Relaxed structures: CsYCdN2

In CsYCdN2, a fraction x of the Cs atoms was replaced by K. Every composition used one cell of 10 atoms with 2 of these sites, and the atoms and the lattice relaxed.

CsYCdN2 (P-4m2), relaxed in r2SCAN (VASP):
{"group": "P-4m2", "cell": {"a": 4.216, "c": 6.979}, "sites": [["Cd", "1a", 0, 0, 0], ["Cs", "1d", 0, 0, 0.5], ["N", "2g", 0, 0.5, 0.8597], ["Y", "1b", 0.5, 0.5, 0]]}

CsYCdN2 (P-4m2), relaxed in PW91 (SIESTA):
{"group": "P-4m2", "cell": {"a": 4.235, "c": 6.97}, "sites": [["Cd", "1a", 0, 0, 0], ["Cs", "1d", 0, 0, 0.5], ["N", "2g", 0, 0.5, 0.8554], ["Y", "1b", 0.5, 0.5, 0]]}

CsKY2Cd2N4 (I-42m), relaxed in r2SCAN (VASP):
{"group": "I-42m", "cell": {"a": 5.957, "c": 13.401}, "sites": [["Cd", "4e", 0, 0, 0.2565], ["Cs", "2a", 0, 0, 0], ["K", "2b", 0, 0, 0.5], ["N", "8i", 0.2471, 0.2471, 0.3232], ["Y", "4d", 0, 0.5, 0.25]]}

CsKY2Cd2N4 (I-42m), relaxed in PW91 (SIESTA):
{"group": "I-42m", "cell": {"a": 5.982, "c": 13.456}, "sites": [["Cd", "4e", 0, 0, 0.2561], ["Cs", "2a", 0, 0, 0], ["K", "2b", 0, 0, 0.5], ["N", "8i", 0.2477, 0.2477, 0.3249], ["Y", "4d", 0, 0.5, 0.25]]}

KYCdN2 (P-4m2), relaxed in r2SCAN (VASP):
{"group": "P-4m2", "cell": {"a": 4.192, "c": 6.386}, "sites": [["Cd", "1a", 0, 0, 0], ["K", "1d", 0, 0, 0.5], ["N", "2g", 0, 0.5, 0.8442], ["Y", "1b", 0.5, 0.5, 0]]}

KYCdN2 (P-4m2), relaxed in PW91 (SIESTA):
{"group": "P-4m2", "cell": {"a": 4.212, "c": 6.454}, "sites": [["Cd", "1a", 0, 0, 0], ["K", "1d", 0, 0, 0.5], ["N", "2g", 0, 0.5, 0.842], ["Y", "1b", 0.5, 0.5, 0]]}
